Relaxed structures from a DFT study of Ga on P's site at the perfect screw dislocation in InP (F-43m)

They can include metastable forms and reference structures, such as a clean host or a free molecule. Learned potentials proposed many of the starting structures, and made any amorphous part.

Carriers that the clean core traps (288 In and 288 P atoms, charge +2), relaxed in r2SCAN:
576
Lattice="22.1075 -20.4519 2.0873 21.4886 20.4519 -2.0897 0 0 16.707" pbc="T T T"
In 31.322 10.65 -1.033
P 14.401 9.717 -0.791
P 28.898 9.85 -0.8
In 14.391 7.159 -0.699
P 26.486 6.449 -0.606
P 21.649 9.808 -0.57
In 16.806 10.588 -0.634
In 24.056 10.683 -0.616
P 16.807 13.146 -0.601
In 26.463 14.111 -0.644
P 19.25 6.376 -0.54
In 21.652 7.253 -0.523
P 24.053 13.238 -0.543
In 19.212 14.021 -0.51
In 19.273 3.825 -0.379
P 19.19 16.576 -0.349
In 21.591 17.462 -0.329
In 17.097 0.405 -0.04
In 42.379 0.419 0.024
In 24.163 0.461 -0.035
P 21.501 20.007 -0.029
In 6.027 0.497 0.105
P 26.76 -3.795 0.433
In 14.699 -3.074 0.414
P 5.919 3.036 0.416
In 37.437 3.761 0.428
In 29.181 -2.97 0.54
P 35.009 2.846 0.583
P 12.348 -4.047 0.738
In 8.328 3.845 0.681
In 12.287 -6.562 0.815
P 8.33 6.413 0.787
P 31.629 -7.218 0.875
In 32.56 7.227 0.898
P 10.75 9.773 1.027
P 32.551 9.783 1.017
In 10.747 7.204 1.137
P 9.839 -7.248 1.179
In 34.026 -6.373 1.237
P 30.128 6.454 1.233
P 33.977 -3.757 1.33
In 30.056 3.919 1.292
In 13.173 10.582 1.252
In 27.688 10.71 1.317
P 13.23 2.887 1.382
P 15.617 6.335 1.424
P 27.697 13.268 1.409
P 11.152 -0.615 1.522
In 18.023 7.202 1.532
In 25.267 7.294 1.49
P 18.02 9.759 1.469
P 25.277 9.846 1.462
In 20.426 10.633 1.52
In 15.585 13.998 1.469
P 4.947 -3.784 1.639
In 36.429 -3.03 1.636
In 7.345 -2.876 1.561
P 27.69 3.054 1.63
In 15.625 3.776 1.587
P 22.868 6.411 1.574
P 20.42 13.189 1.575
In 22.826 14.065 1.565
P 20.488 2.966 1.741
In 22.878 3.86 1.73
P 22.795 16.617 1.741
P 36.229 -0.48 1.979
In 13.46 0.38 2.006
In 27.726 0.536 2.014
P 18.197 -0.469 2.117
P 25.38 -0.414 2.083
In 20.581 0.423 2.07
In 38.692 0.387 2.087
In 2.391 0.456 2.079
P 7.241 -0.356 2.17
P 20.811 -17.486 2.397
In 23.215 -16.599 2.409
P 23.107 -3.834 2.404
In 18.279 -3.018 2.391
P 15.883 -3.896 2.528
In 25.505 -2.958 2.47
P 38.649 2.925 2.489
In 4.722 3.874 2.521
P 23.183 -14.045 2.562
In 18.338 -13.255 2.598
In 25.592 -13.179 2.646
In 20.738 -9.823 2.615
P 20.728 -7.265 2.563
In 23.133 -6.392 2.577
P 15.92 -14.132 2.695
P 18.328 -10.698 2.664
P 25.588 -10.617 2.677
P 27.999 -7.184 2.738
In 15.893 -6.449 2.665
In 11.038 -3.019 2.697
In 27.996 -9.75 2.823
P 30.442 -3.762 2.759
P 9.554 3.123 2.84
In 33.835 3.77 2.802
In 13.487 -9.857 2.877
P 13.488 -7.306 2.918
In 30.421 -6.36 2.928
P 33.782 6.33 2.931
In 9.488 0.587 3.09
In 31.332 10.67 3.143
P 35.285 -7.306 3.299
In 8.628 -6.329 3.312
P 31.363 3.111 3.341
P 11.984 6.343 3.276
In 11.988 3.77 3.396
In 28.897 7.296 3.353
P 14.383 9.759 3.385
P 28.909 9.848 3.376
P 8.665 -3.758 3.514
In 32.82 -3.08 3.546
In 14.393 7.193 3.478
In 16.798 10.602 3.54
In 26.459 14.101 3.528
P 19.24 6.357 3.638
P 26.49 6.45 3.573
P 21.644 9.796 3.607
In 24.049 10.674 3.563
P 16.792 13.164 3.569
P 24.05 13.228 3.632
P 37.679 -3.893 3.692
P 16.851 2.916 3.723
In 26.475 3.908 3.732
In 21.642 7.241 3.656
In 19.202 14.032 3.666
In 40.085 -3.018 3.832
In 3.708 -2.95 3.773
P 24.097 3.004 3.834
In 19.254 3.801 3.802
P 19.172 16.589 3.828
In 21.576 17.473 3.852
P 40 -0.468 4.103
In 16.892 0.381 4.143
In 24.173 0.461 4.144
In 31.069 0.779 4.137
P 3.539 -0.416 4.157
P 21.806 -0.446 4.164
P 28.897 -0.415 4.165
In 35.283 0.415 4.239
In 42.398 0.421 4.155
In 5.912 0.454 4.245
P 21.47 20.019 4.153
P 14.457 -0.49 4.252
P 24.428 -17.451 4.478
In 19.579 -16.648 4.505
P 19.495 -3.876 4.487
In 21.889 -2.992 4.471
In 19.517 -6.43 4.648
P 26.728 -3.798 4.615
In 14.633 -3.034 4.589
P 5.945 3.016 4.594
In 37.453 3.792 4.633
P 19.552 -14.092 4.671
P 26.802 -14.022 4.74
In 21.963 -13.214 4.656
P 21.952 -10.655 4.705
P 17.114 -7.305 4.737
P 24.352 -7.226 4.686
In 14.719 -13.282 4.822
In 17.12 -9.859 4.766
In 24.363 -9.788 4.752
In 26.759 -6.365 4.795
In 29.136 -2.968 4.758
P 35.042 2.906 4.833
In 29.211 -13.177 4.93
P 14.712 -10.732 4.92
P 29.208 -10.619 4.927
P 12.193 -3.78 4.887
P 32.997 -0.652 4.852
In 8.328 3.959 4.902
In 12.231 -6.371 4.984
P 8.316 6.493 4.978
P 31.637 -7.259 5.056
In 32.561 7.219 5.074
In 31.63 -9.825 5.164
P 10.753 9.784 5.208
P 32.549 9.777 5.186
In 10.755 7.218 5.313
P 9.833 -7.219 5.359
In 34.087 -6.583 5.405
P 30.128 6.449 5.418
P 34.153 -4.052 5.498
In 30.078 3.919 5.544
In 13.175 10.58 5.469
In 27.678 10.702 5.486
P 13.212 2.824 5.593
P 15.607 6.313 5.593
P 18.016 9.755 5.637
P 25.27 9.839 5.639
P 27.678 13.254 5.587
In 7.368 -2.923 5.712
P 22.866 6.406 5.75
In 18.013 7.194 5.706
In 25.264 7.287 5.67
In 20.423 10.633 5.693
P 20.422 13.192 5.744
In 15.589 13.982 5.664
In 22.83 14.072 5.736
P 4.954 -3.799 5.809
In 36.515 -3.077 5.811
P 27.696 3.032 5.816
In 15.61 3.747 5.772
P 20.49 2.964 5.915
In 22.881 3.855 5.91
P 22.807 16.627 5.907
In 9.463 0.549 6.041
P 18.197 -0.481 6.213
P 36.58 -0.534 6.177
In 20.577 0.418 6.207
In 27.698 0.501 6.235
P 7.123 -0.417 6.298
P 25.344 -0.417 6.275
In 38.919 0.406 6.262
In 2.378 0.456 6.288
In 13.354 0.342 6.438
In 18.264 -3.025 6.549
P 20.805 -17.488 6.566
In 23.208 -16.606 6.577
P 23.099 -3.837 6.592
P 23.182 -14.052 6.735
P 20.726 -7.263 6.747
P 15.871 -3.911 6.659
In 25.494 -2.957 6.665
P 38.693 2.929 6.666
In 4.717 3.873 6.671
In 18.343 -13.243 6.779
In 25.59 -13.183 6.823
P 18.329 -10.689 6.849
In 20.739 -9.82 6.796
In 15.889 -6.463 6.823
In 23.131 -6.394 6.759
P 15.93 -14.11 6.892
P 25.579 -10.625 6.852
P 27.983 -7.218 6.908
P 30.42 -3.831 6.908
In 13.483 -9.862 7.013
In 27.992 -9.781 6.995
P 13.476 -7.308 7.013
P 9.543 2.983 6.97
In 33.743 3.783 7.017
In 30.401 -6.399 7.096
In 11.043 -3.129 7.128
P 33 -0.675 7.087
P 33.77 6.344 7.121
In 31.322 10.648 7.32
P 11.969 6.334 7.448
In 8.606 -6.351 7.502
In 32.856 -3.199 7.492
P 31.34 2.948 7.541
In 11.939 3.768 7.548
In 28.882 7.308 7.526
P 28.896 9.852 7.546
P 35.283 -7.312 7.557
P 11.151 -0.615 7.612
P 14.401 9.714 7.562
P 8.614 -3.796 7.727
P 26.486 6.435 7.748
In 14.391 7.157 7.653
In 16.806 10.585 7.719
In 24.052 10.685 7.738
In 26.46 14.114 7.706
P 19.248 6.376 7.813
In 21.65 7.253 7.832
P 21.646 9.808 7.783
P 16.807 13.144 7.751
P 24.05 13.241 7.81
In 19.212 14.021 7.843
P 37.683 -3.913 7.914
In 3.722 -2.934 7.941
P 16.882 2.931 7.904
In 26.489 3.886 7.919
In 40.082 -3.026 8.029
P 24.097 3.002 8.015
In 19.272 3.824 7.976
P 19.192 16.576 8.006
In 21.592 17.463 8.026
In 35.208 0.35 8.165
P 3.624 -0.397 8.334
P 21.754 -0.439 8.348
P 28.911 -0.43 8.317
In 17.099 0.404 8.313
In 24.135 0.458 8.331
P 21.503 20.009 8.325
P 14.77 -0.535 8.402
P 40.015 -0.481 8.356
In 42.397 0.421 8.369
In 6.026 0.497 8.458
In 21.866 -2.986 8.646
In 31.251 0.532 8.553
P 24.42 -17.448 8.653
In 19.604 -16.629 8.687
P 19.469 -3.868 8.662
P 19.565 -14.08 8.847
In 21.973 -13.209 8.831
In 19.503 -6.424 8.825
P 26.74 -3.813 8.787
In 14.699 -3.075 8.767
P 5.918 3.035 8.769
In 37.427 3.76 8.789
P 26.805 -14.021 8.917
P 21.958 -10.654 8.882
In 17.106 -9.85 8.946
In 24.366 -9.789 8.93
P 17.095 -7.292 8.917
P 24.355 -7.231 8.863
In 29.145 -2.944 8.899
In 14.702 -13.256 9.007
In 26.762 -6.372 8.968
P 35.019 2.833 8.965
In 8.328 3.843 9.034
In 29.208 -13.156 9.14
P 14.687 -10.696 9.098
P 29.212 -10.6 9.117
P 12.348 -4.047 9.09
P 8.329 6.41 9.142
P 31.635 -7.235 9.236
In 12.286 -6.563 9.168
In 31.64 -9.808 9.348
In 32.554 7.241 9.255
P 10.751 9.767 9.384
P 32.552 9.795 9.371
P 9.839 -7.249 9.53
In 10.747 7.199 9.492
In 34.042 -6.421 9.601
In 30.122 3.949 9.632
P 30.121 6.482 9.579
In 13.177 10.565 9.613
P 34.027 -3.829 9.702
P 13.23 2.887 9.736
In 27.686 10.717 9.662
P 15.615 6.335 9.778
In 25.268 7.294 9.84
P 18.019 9.76 9.824
P 25.277 9.847 9.812
P 27.696 13.273 9.758
In 15.59 13.987 9.828
In 7.343 -2.875 9.914
P 11.152 -0.615 9.874
In 15.624 3.776 9.941
P 22.868 6.411 9.926
In 18.022 7.202 9.886
In 20.425 10.634 9.875
P 20.418 13.19 9.931
In 22.825 14.067 9.919
P 4.945 -3.781 9.992
In 36.461 -3.052 9.989
P 27.743 3.016 9.983
P 20.488 2.967 10.096
In 22.879 3.859 10.086
P 22.793 16.618 10.097
P 36.316 -0.501 10.315
P 25.349 -0.417 10.443
In 13.46 0.379 10.36
In 20.575 0.424 10.431
In 38.745 0.39 10.429
In 2.393 0.457 10.433
In 27.719 0.462 10.379
P 18.192 -0.469 10.474
P 7.239 -0.356 10.524
P 20.817 -17.484 10.748
In 18.278 -3.017 10.747
In 23.219 -16.597 10.761
P 23.095 -3.839 10.756
In 25.49 -2.957 10.82
P 38.668 2.926 10.835
P 23.184 -14.044 10.915
P 20.724 -7.267 10.916
In 23.129 -6.395 10.93
P 15.882 -3.894 10.882
In 4.723 3.876 10.875
In 18.338 -13.255 10.952
In 25.592 -13.179 10.999
P 18.327 -10.698 11.017
P 25.588 -10.617 11.03
In 20.736 -9.824 10.968
In 15.893 -6.447 11.019
In 11.039 -3.018 11.05
P 15.924 -14.133 11.053
P 28.001 -7.187 11.087
P 30.459 -3.766 11.082
In 33.8 3.794 11.149
In 13.489 -9.852 11.231
In 27.996 -9.751 11.176
P 9.554 3.122 11.195
P 13.489 -7.301 11.271
In 30.419 -6.349 11.275
P 33.791 6.354 11.284
In 9.486 0.586 11.443
In 31.3 0.601 11.469
In 31.331 10.682 11.495
P 11.984 6.342 11.632
P 35.294 -7.328 11.669
In 8.628 -6.327 11.663
P 31.362 3.134 11.701
In 28.89 7.322 11.693
P 14.385 9.755 11.749
P 28.906 9.87 11.724
In 11.988 3.769 11.751
In 14.393 7.19 11.836
P 8.665 -3.756 11.866
In 32.85 -3.074 11.854
P 26.493 6.448 11.918
In 16.799 10.6 11.898
In 24.052 10.675 11.914
P 16.793 13.161 11.932
In 26.461 14.1 11.882
In 26.499 3.897 12.042
P 19.24 6.359 11.992
In 21.643 7.243 12.008
P 21.646 9.798 11.96
P 24.051 13.229 11.985
In 19.202 14.031 12.024
P 37.691 -3.906 12.056
In 3.707 -2.949 12.129
P 16.85 2.918 12.077
In 40.092 -3.021 12.191
P 24.11 3.01 12.185
In 19.252 3.803 12.155
P 19.17 16.588 12.191
In 21.574 17.473 12.211
P 40.011 -0.471 12.466
P 3.537 -0.416 12.514
P 21.804 -0.443 12.526
P 29.075 -0.34 12.477
In 16.891 0.382 12.5
In 35.33 0.391 12.529
In 42.405 0.422 12.515
In 24.169 0.467 12.5
P 21.466 20.018 12.518
P 14.456 -0.488 12.607
In 5.91 0.455 12.6
P 24.429 -17.45 12.831
P 19.497 -3.873 12.843
In 21.892 -2.99 12.826
In 19.591 -16.642 12.857
P 26.744 -3.786 12.95
In 14.634 -3.032 12.944
P 33.026 -0.641 12.933
P 5.945 3.017 12.949
P 19.559 -14.087 13.024
In 21.968 -13.209 13.009
P 24.359 -7.219 13.036
In 19.52 -6.426 13.002
In 29.137 -2.883 13.031
In 37.467 3.795 12.973
P 26.803 -14.021 13.094
P 21.957 -10.651 13.058
In 17.125 -9.852 13.12
In 24.366 -9.781 13.104
P 17.117 -7.299 13.091
In 26.767 -6.352 13.139
P 35.065 2.894 13.141
In 14.724 -13.269 13.175
P 12.194 -3.775 13.24
In 29.211 -13.176 13.283
P 14.718 -10.721 13.273
P 29.208 -10.618 13.281
In 12.232 -6.365 13.337
In 8.327 3.961 13.257
P 8.316 6.495 13.332
P 31.635 -7.257 13.404
In 32.558 7.242 13.411
In 31.629 -9.822 13.516
P 32.552 9.796 13.539
P 10.752 9.788 13.562
P 9.834 -7.209 13.712
In 10.754 7.222 13.667
In 34.084 -6.586 13.764
P 34.147 -4.06 13.837
In 30.08 3.963 13.782
P 30.121 6.493 13.758
In 13.172 10.587 13.828
In 27.681 10.703 13.843
P 13.212 2.825 13.948
P 15.608 6.312 13.95
P 27.68 13.255 13.943
In 25.268 7.287 14.012
P 18.019 9.755 13.993
P 25.273 9.839 13.991
In 20.426 10.632 14.047
In 15.584 13.986 14.023
In 7.368 -2.922 14.065
In 15.61 3.747 14.127
P 22.868 6.41 14.102
In 18.014 7.194 14.06
P 20.425 13.191 14.099
In 22.833 14.07 14.091
P 4.955 -3.8 14.163
In 36.504 -3.092 14.164
P 27.714 3.059 14.154
P 20.491 2.966 14.267
In 22.881 3.859 14.252
P 22.809 16.625 14.262
In 9.463 0.549 14.394
P 36.575 -0.54 14.519
In 27.737 0.519 14.472
P 18.199 -0.479 14.569
P 25.389 -0.409 14.615
In 20.577 0.421 14.566
In 38.917 0.402 14.62
In 2.375 0.456 14.647
P 7.123 -0.417 14.651
In 13.352 0.343 14.793
P 20.81 -17.487 14.92
In 23.213 -16.604 14.932
P 23.117 -3.828 14.944
In 18.268 -3.022 14.904
P 15.874 -3.906 15.014
In 25.517 -2.953 15.001
P 38.696 2.929 15.013
In 4.717 3.875 15.026
P 23.185 -14.049 15.09
In 18.351 -13.238 15.13
In 20.745 -9.814 15.149
P 20.735 -7.257 15.1
In 23.141 -6.386 15.11
P 15.938 -14.106 15.241
In 25.592 -13.179 15.177
P 18.336 -10.683 15.202
P 25.581 -10.62 15.205
In 15.893 -6.458 15.177
P 30.398 -3.814 15.215
P 33.002 -0.646 15.167
In 27.993 -9.774 15.347
P 27.983 -7.21 15.257
P 9.543 2.984 15.324
In 33.823 3.815 15.292
In 13.487 -9.852 15.364
P 13.479 -7.299 15.367
In 30.399 -6.386 15.436
In 11.043 -3.128 15.482
P 33.776 6.364 15.456
In 32.816 -3.167 15.783
P 11.97 6.337 15.801
P 35.276 -7.303 15.92
In 8.607 -6.35 15.857
In 31.003 0.685 15.877
P 31.348 3.141 15.852
In 11.939 3.77 15.901
In 28.889 7.305 15.882
P 11.15 -0.614 15.967
P 8.615 -3.794 16.081
In 26.471 3.905 16.23
P 37.667 -3.907 16.278
In 3.724 -2.936 16.295
P 16.883 2.932 16.258
In 40.07 -3.025 16.388
P 24.093 3.004 16.362
In 35.202 0.38 16.474
P 39.99 -0.481 16.728
P 3.626 -0.398 16.689
P 21.777 -0.434 16.697
P 28.936 -0.422 16.682
P 14.769 -0.535 16.757
P 24.42 -17.447 17.01
In 19.608 -16.628 17.039
P 19.48 -3.863 17.015
In 21.878 -2.982 16.998
P 19.567 -14.078 17.201
In 21.976 -13.206 17.185
P 21.962 -10.65 17.236
P 24.364 -7.221 17.217
In 19.509 -6.419 17.178
P 26.806 -14.019 17.271
In 17.112 -9.844 17.298
In 24.371 -9.782 17.284
P 17.101 -7.287 17.27
In 26.772 -6.362 17.32
In 14.713 -13.243 17.352
P 14.692 -10.686 17.449
In 29.209 -13.151 17.494
P 29.213 -10.593 17.47
In 31.64 -9.797 17.699
